Relaxed point defects in BiGe4Te5 (Immm)

Each is one defect in a periodic cell, named by the atoms that it adds and removes. Nearby atoms may have rearranged, and its site needn't be the most stable one. Unless it was free, the lattice is the bulk crystal's, which may come from another functional.

One Bi vacancy (Bi4Ge20Te25), relaxed in r2SCAN+rVV10:
49
Lattice="8.3101 -6.0241 0 -2.0775 3.012 -11.004 8.3101 12.0481 -22.0081" pbc="T T T"
Te 12.516 9.044 -30.671
Ge 8.336 11.937 -30.711
Ge 10.543 9.165 -28.699
Te 6.244 12.025 -28.626
Ge 8.325 11.899 -26.612
Te 12.476 9.047 -26.377
Te 8.304 9.056 -26.36
Ge 12.616 5.897 -26.337
Te 10.393 6.037 -24.384
Te 14.596 6.018 -24.356
Ge 6.38 9.194 -24.264
Ge 10.325 9.216 -24.146
Te 8.314 9.27 -22.052
Bi 12.514 5.944 -22.045
Bi 8.328 6.292 -22.009
Te 4.166 8.953 -21.935
Ge 6.12 8.91 -19.775
Ge 10.487 2.873 -19.733
Te 6.228 6.033 -19.62
Te 10.386 6.044 -19.619
Te 12.46 2.996 -17.664
Te 8.313 3.002 -17.628
Ge 8.31 6.136 -17.477
Ge 4.25 6.17 -17.479
Ge 6.233 2.9 -15.535
Ge 10.293 2.866 -15.533
Te 6.229 6.034 -15.384
Te 2.083 6.04 -15.348
Te 4.156 2.992 -13.393
Te 8.314 3.003 -13.393
Ge 4.056 6.163 -13.279
Ge 8.423 0.126 -13.237
Te 10.377 0.083 -11.077
Te 6.229 -0.234 -10.96
Bi 6.214 2.744 -11.003
Bi 2.028 3.092 -10.967
Ge 4.218 -0.18 -8.866
Ge 8.163 -0.158 -8.748
Te -0.054 3.018 -8.656
Te 4.15 2.999 -8.628
Te 6.238 -0.02 -6.653
Ge 1.927 3.139 -6.675
Te 2.066 -0.011 -6.635
Ge 6.218 -2.862 -6.401
Te 8.298 -2.989 -4.386
Ge 3.999 -0.129 -4.313
Ge 6.207 -2.901 -2.301
Te 2.026 -0.008 -2.341
Te 4.155 -3.012 0
